Relaxed surfaces of Pd3Se4 (C2/m)

Miller indices refer to the conventional cell with roughly a = 12.9 Å, b = 3.8 Å, c = 6.5 Å, beta = 121.8°. A slab's termination, or an adsorbate's site, needn't be the most stable one. Unless it was free, the lattice is the bulk crystal's, which may come from another functional.

A (001) slab with H added as an adsorbate (1 H, 12 Pd and 16 Se atoms), relaxed in RPBE with the first 14 atoms held:
29
Lattice="1.9579 6.6004 0 -7.8315 0 0 0 0 23.2026" pbc="T T F"
Se -3.916 5.67 5.953
Se 0 5.67 5.953
Se -3.916 2.445 6.389
Se 0 2.445 6.389
Pd -5.874 4.024 6.374
Pd -1.958 4.024 6.374
Pd -3.916 0.036 7.68
Pd 0 0.036 7.68
Pd -3.916 2.793 8.995
Pd 0 2.793 8.995
Se -5.874 4.494 9.115
Se -1.958 4.494 9.115
Se -5.874 0.972 9.157
Se -1.958 0.972 9.157
Se -3.902 2.231 11.475
Se -0.009 2.378 11.617
Se -5.858 5.396 11.6
Se -1.974 5.376 11.586
Pd -5.87 0.497 11.667
Pd -1.959 0.482 11.722
Pd -5.71 3.286 12.974
Pd -2.149 3.289 13.013
Se -5.86 0.844 14.21
Se -1.985 0.907 14.322
Pd -5.872 5.912 14.489
Pd -1.965 5.909 14.541
Se -3.921 4.249 14.82
Se 0.007 4.477 15.38
H 0.023 5.169 16.703

A (001) slab with H added as an adsorbate (1 H, 12 Pd and 16 Se atoms), relaxed in RPBE with the first 14 atoms held:
29
Lattice="1.9579 6.6004 0 -7.8315 0 0 0 0 23.2026" pbc="T T F"
Se -3.916 5.67 5.953
Se 0 5.67 5.953
Se -3.916 2.445 6.389
Se 0 2.445 6.389
Pd -5.874 4.024 6.374
Pd -1.958 4.024 6.374
Pd -3.916 0.036 7.68
Pd 0 0.036 7.68
Pd -3.916 2.793 8.995
Pd 0 2.793 8.995
Se -5.874 4.494 9.115
Se -1.958 4.494 9.115
Se -5.874 0.972 9.157
Se -1.958 0.972 9.157
Se 0.014 2.222 11.477
Se -3.918 2.37 11.609
Se -5.889 5.368 11.58
Se -1.941 5.386 11.589
Pd -5.87 0.476 11.711
Pd -1.955 0.486 11.663
Pd -6.073 3.292 13.018
Pd -1.776 3.286 12.98
Se -1.945 0.792 14.204
Se -5.901 0.875 14.293
Pd -1.96 5.868 14.538
Pd -5.88 5.866 14.589
Se -0.008 4.204 14.834
H -3.913 3.299 14.935
Se -3.908 4.622 15.627

A (001) slab (12 Pd and 16 Se atoms), relaxed in RPBE with the first 14 atoms held:
28
Lattice="1.9579 6.6004 0 -7.8315 0 0 0 0 23.2026" pbc="T T F"
Se -3.916 5.67 5.953
Se 0 5.67 5.953
Se -3.916 2.445 6.389
Se 0 2.445 6.389
Pd -5.874 4.024 6.374
Pd -1.958 4.024 6.374
Pd -3.916 0.036 7.68
Pd 0 0.036 7.68
Pd -3.916 2.793 8.995
Pd 0 2.793 8.995
Se -5.874 4.494 9.115
Se -1.958 4.494 9.115
Se -5.874 0.972 9.157
Se -1.958 0.972 9.157
Se -3.914 2.311 11.546
Se 0.001 2.31 11.544
Se -5.878 5.392 11.581
Se -1.963 5.391 11.58
Pd -5.881 0.487 11.708
Pd -1.966 0.488 11.707
Pd -5.882 3.249 13.019
Pd -1.965 3.249 13.02
Se -5.906 0.84 14.319
Se -1.99 0.84 14.317
Pd -5.908 5.862 14.327
Pd -1.994 5.862 14.326
Se -3.958 4.214 14.739
Se -0.043 4.212 14.738
